Relaxed point defects in Zr3MnPd12 (P4/mmm)

Each is one defect in a periodic cell, named by the atoms that it adds and removes. Nearby atoms may have rearranged, and its site needn't be the most stable one. Unless it was free, the lattice is the bulk crystal's, which may come from another functional.

One Zr vacancy (Mn10Pd120Zr29), relaxed in r2SCAN:
159
Lattice="-3.9813 7.9626 0 7.9626 3.9813 0 0 0 -31.7655" pbc="T T T"
Pd -0.001 1.982 -29.789
Pd 3.981 1.991 -29.772
Pd -1.991 3.981 -29.772
Pd 1.989 3.982 -29.779
Pd 5.981 3.981 -29.789
Pd 0.001 5.974 -29.779
Pd 3.98 5.97 -29.779
Pd -2 7.963 -29.789
Pd 1.992 7.962 -29.779
Pd 3.982 9.962 -29.789
Pd 1.994 1.994 -27.791
Pd -1.987 5.969 -27.791
Pd 1.991 5.972 -27.79
Pd 5.969 5.975 -27.791
Pd 1.988 9.95 -27.791
Zr 0 0 -27.746
Zr 0.004 3.951 -27.746
Zr 4.012 3.985 -27.746
Zr -0.031 7.959 -27.746
Zr 3.978 7.993 -27.746
Pd 0.001 1.988 -25.797
Pd 3.981 1.991 -25.799
Pd -1.991 3.981 -25.799
Pd 1.992 3.983 -25.801
Pd 5.975 3.982 -25.797
Pd 0.001 5.971 -25.801
Pd 3.98 5.973 -25.801
Pd -1.994 7.962 -25.797
Pd 1.989 7.961 -25.801
Pd 3.98 9.956 -25.797
Mn 0.002 3.982 -23.852
Mn 3.981 3.983 -23.852
Mn 0 7.961 -23.852
Mn 3.979 7.962 -23.852
Mn 0 0 -23.845
Pd 1.993 1.992 -23.837
Pd -1.989 5.97 -23.837
Pd 1.991 5.972 -23.839
Pd 5.97 5.974 -23.837
Pd 1.989 9.952 -23.837
Pd 0 1.992 -21.872
Pd 3.981 1.991 -21.871
Pd -1.991 3.981 -21.871
Pd 1.991 3.982 -21.871
Pd 5.971 3.982 -21.872
Pd 0.001 5.972 -21.871
Pd 3.981 5.972 -21.871
Pd -1.99 7.962 -21.872
Pd 1.99 7.962 -21.871
Pd 3.981 9.952 -21.872
Zr 0 0 -19.972
Zr 0 3.982 -19.97
Zr 3.981 3.981 -19.97
Zr 0 7.963 -19.97
Zr 3.981 7.962 -19.97
Pd 1.991 1.991 -19.864
Pd -1.991 5.972 -19.864
Pd 1.991 5.972 -19.864
Pd 5.972 5.972 -19.864
Pd 1.991 9.953 -19.864
Pd 0 1.991 -17.877
Pd 3.981 1.991 -17.877
Pd -1.991 3.981 -17.877
Pd 1.991 3.981 -17.876
Pd 5.972 3.981 -17.877
Pd 0 5.972 -17.876
Pd 3.981 5.972 -17.876
Pd -1.991 7.963 -17.877
Pd 1.991 7.963 -17.876
Pd 3.981 9.953 -17.877
Zr 0 0 -15.883
Pd 1.991 1.99 -15.883
Zr 0 3.981 -15.883
Zr 3.981 3.981 -15.883
Pd -1.991 5.972 -15.883
Pd 1.991 5.972 -15.883
Pd 5.972 5.972 -15.883
Zr 0 7.962 -15.883
Zr 3.981 7.963 -15.883
Pd 1.991 9.953 -15.883
Pd 0 1.991 -13.889
Pd 3.981 1.991 -13.889
Pd -1.991 3.981 -13.889
Pd 1.991 3.981 -13.889
Pd 5.972 3.981 -13.889
Pd 0 5.972 -13.889
Pd 3.981 5.972 -13.889
Pd -1.991 7.963 -13.889
Pd 1.991 7.963 -13.889
Pd 3.981 9.953 -13.889
Pd 1.991 1.991 -11.901
Pd -1.991 5.972 -11.901
Pd 1.991 5.972 -11.902
Pd 5.972 5.972 -11.901
Pd 1.991 9.953 -11.901
Zr 0 0 -11.794
Zr 0 3.982 -11.795
Zr 3.981 3.981 -11.795
Zr 0 7.963 -11.795
Zr 3.981 7.962 -11.795
Pd 0 1.992 -9.893
Pd 3.981 1.991 -9.894
Pd -1.991 3.981 -9.894
Pd 1.991 3.982 -9.894
Pd 5.971 3.982 -9.893
Pd 0.001 5.972 -9.894
Pd 3.981 5.972 -9.894
Pd -1.99 7.962 -9.893
Pd 1.99 7.962 -9.894
Pd 3.981 9.952 -9.893
Mn 0 0 -7.921
Pd 1.993 1.992 -7.928
Mn 0.002 3.982 -7.914
Mn 3.981 3.983 -7.914
Pd -1.989 5.97 -7.928
Pd 1.991 5.972 -7.926
Pd 5.97 5.974 -7.928
Mn 0 7.961 -7.914
Mn 3.979 7.962 -7.914
Pd 1.989 9.952 -7.928
Pd 0.001 1.988 -5.969
Pd 3.981 1.991 -5.967
Pd -1.991 3.981 -5.967
Pd 1.992 3.983 -5.965
Pd 5.975 3.982 -5.969
Pd 0.001 5.971 -5.965
Pd 3.98 5.973 -5.965
Pd -1.994 7.962 -5.969
Pd 1.989 7.961 -5.965
Pd 3.981 9.956 -5.969
Zr 0 0 -4.02
Pd 1.994 1.994 -3.975
Zr 0.004 3.95 -4.02
Zr 4.012 3.985 -4.02
Pd -1.988 5.969 -3.975
Pd 1.991 5.972 -3.975
Pd 5.969 5.975 -3.975
Zr -0.031 7.959 -4.02
Zr 3.978 7.993 -4.02
Pd 1.988 9.95 -3.975
Pd -0.001 1.981 -1.977
Pd 3.981 1.991 -1.994
Pd -1.991 3.981 -1.994
Pd 1.989 3.982 -1.986
Pd 5.982 3.981 -1.977
Pd 0.001 5.974 -1.986
Pd 3.98 5.97 -1.986
Pd -2 7.963 -1.977
Pd 1.993 7.962 -1.986
Pd 3.982 9.963 -1.977
Pd 1.981 1.986 0
Zr 3.977 3.947 0
Zr -0.034 3.986 0
Pd -1.996 5.982 0
Pd 1.991 5.972 0
Pd 5.977 5.962 0
Zr 0.004 7.996 0
Zr 4.015 7.958 0
Pd 2 9.958 0
